Relaxed structures: Sr(111) on Ta2C(01−11) (anti-CdI2 structure)

The metal film is strained to fit the substrate, and the learned potential PET-MAD placed it. DFT then relaxed the substrate's upper half and the film's two nearest planes, with the rest of the film rigid.

The strained film alone (36 Sr atoms), relaxed in r2SCAN+rVV10:
36
Lattice="12.4113 0 0 -6.2056 11.2343 0 0 0 31.792" pbc="T T F"
Sr 1.041 1.398 15.725
Sr 5.226 1.397 15.726
Sr 9.336 1.389 15.719
Sr -1.033 5.171 15.711
Sr 3.134 5.154 15.705
Sr 7.296 5.172 15.712
Sr 1.071 8.918 15.747
Sr 5.196 8.921 15.747
Sr -3.071 8.939 15.755
Sr -1.007 2.784 19.182
Sr 3.134 2.766 19.18
Sr 7.272 2.785 19.183
Sr -3.073 6.53 19.2
Sr 1.067 6.509 19.183
Sr 5.198 6.512 19.184
Sr -5.146 10.271 19.213
Sr -0.998 10.27 19.214
Sr 3.133 10.271 19.211
Sr 3.134 0.387 22.727
Sr 7.271 0.387 22.727
Sr 11.408 0.387 22.727
Sr 1.066 4.132 22.727
Sr 5.203 4.132 22.727
Sr 9.34 4.132 22.727
Sr -1.003 7.877 22.727
Sr 3.134 7.877 22.727
Sr 7.271 7.877 22.727
Sr 1.066 1.636 26.23
Sr 5.203 1.636 26.23
Sr 9.34 1.636 26.23
Sr -1.003 5.38 26.23
Sr 3.134 5.38 26.23
Sr 7.271 5.38 26.23
Sr -3.071 9.125 26.23
Sr 1.066 9.125 26.23
Sr 5.203 9.125 26.23

The substrate's slab alone (32 C and 64 Ta atoms), relaxed in r2SCAN+rVV10:
96
Lattice="12.4113 0 0 -6.2056 11.2343 0 0 0 31.792" pbc="T T F"
C 0 2.546 5.5
C 3.103 2.546 5.5
C 6.206 2.546 5.5
C 9.309 2.546 5.5
C -1.551 8.163 5.5
C 1.552 8.163 5.5
C 4.654 8.163 5.5
C 7.757 8.163 5.5
Ta 1.552 1.054 5.564
Ta 4.655 1.054 5.564
Ta 7.757 1.054 5.564
Ta 10.86 1.054 5.564
Ta -3.102 6.671 5.564
Ta 0 6.671 5.564
Ta 3.103 6.671 5.564
Ta 6.206 6.671 5.564
Ta -1.551 4.025 5.847
Ta 1.551 4.025 5.847
Ta 4.654 4.025 5.847
Ta 7.757 4.025 5.847
Ta -3.103 9.642 5.847
Ta 0 9.642 5.847
Ta 3.103 9.642 5.847
Ta 6.206 9.642 5.847
Ta 0 2.325 7.819
Ta 3.102 2.325 7.819
Ta 6.205 2.325 7.819
Ta 9.308 2.325 7.819
Ta -1.552 7.942 7.819
Ta 1.551 7.942 7.819
Ta 4.654 7.942 7.819
Ta 7.757 7.942 7.819
C -1.551 3.856 7.987
C 1.551 3.856 7.987
C 4.654 3.856 7.987
C 7.757 3.856 7.987
C -3.103 9.473 7.987
C 0 9.473 7.987
C 3.103 9.473 7.987
C 6.206 9.473 7.987
Ta 0 5.385 8.175
Ta 3.103 5.385 8.175
Ta 6.206 5.385 8.175
Ta 9.309 5.385 8.175
Ta -4.654 11.002 8.175
Ta -1.551 11.002 8.175
Ta 1.551 11.002 8.175
Ta 4.654 11.002 8.175
Ta -1.551 3.613 10.16
Ta 1.551 3.613 10.16
Ta 4.654 3.613 10.16
Ta 7.757 3.613 10.16
Ta -3.103 9.23 10.16
Ta 0 9.23 10.16
Ta 3.103 9.23 10.16
Ta 6.206 9.23 10.16
C 0 5.142 10.347
C 3.103 5.142 10.347
C 6.206 5.142 10.347
C 9.309 5.142 10.347
C -4.654 10.759 10.347
C -1.551 10.759 10.347
C 1.551 10.759 10.347
C 4.654 10.759 10.347
Ta 0 1.056 10.515
Ta 3.103 1.056 10.515
Ta 6.206 1.056 10.515
Ta 9.309 1.056 10.515
Ta -1.551 6.674 10.515
Ta 1.552 6.674 10.515
Ta 4.654 6.674 10.515
Ta 7.757 6.674 10.515
Ta 0 4.973 12.488
Ta 3.103 4.973 12.488
Ta 6.206 4.973 12.488
Ta 9.309 4.973 12.488
Ta -4.654 10.591 12.488
Ta -1.551 10.591 12.488
Ta 1.552 10.591 12.488
Ta 4.654 10.591 12.488
C 0 0.836 12.834
C 3.103 0.836 12.834
C 6.206 0.836 12.834
C 9.308 0.836 12.834
Ta 1.551 2.328 12.77
Ta 4.654 2.328 12.77
Ta 7.757 2.328 12.77
Ta 10.86 2.328 12.77
C -1.551 6.453 12.834
C 1.551 6.453 12.834
C 4.654 6.453 12.834
C 7.757 6.453 12.834
Ta -3.103 7.945 12.77
Ta 0 7.945 12.77
Ta 3.103 7.945 12.77
Ta 6.205 7.945 12.77

The strained film alone (36 Sr atoms), relaxed in r2SCAN+rVV10:
36
Lattice="12.4113 0 0 -6.2056 11.2343 0 0 0 31.792" pbc="T T F"
Sr 1.131 1.601 14.984
Sr 5.268 1.601 14.984
Sr 9.406 1.601 14.984
Sr -0.937 5.346 14.984
Sr 3.2 5.346 14.984
Sr 7.337 5.346 14.984
Sr -3.006 9.09 14.984
Sr 1.131 9.09 14.984
Sr 5.269 9.09 14.984
Sr -0.953 2.883 18.449
Sr 3.185 2.883 18.449
Sr 7.321 2.883 18.449
Sr -3.02 6.628 18.449
Sr 1.115 6.628 18.449
Sr 5.253 6.628 18.449
Sr -5.09 10.373 18.449
Sr -0.952 10.373 18.449
Sr 3.185 10.373 18.449
Sr 3.188 0.566 21.974
Sr 7.325 0.566 21.974
Sr 11.462 0.566 21.974
Sr 1.12 4.31 21.974
Sr 5.257 4.31 21.974
Sr 9.394 4.31 21.974
Sr -0.949 8.055 21.974
Sr 3.188 8.055 21.974
Sr 7.325 8.055 21.974
Sr 1.12 1.814 25.476
Sr 5.257 1.814 25.476
Sr 9.394 1.814 25.476
Sr -0.949 5.559 25.476
Sr 3.188 5.559 25.476
Sr 7.325 5.559 25.476
Sr -3.017 9.303 25.476
Sr 1.12 9.303 25.476
Sr 5.257 9.303 25.476
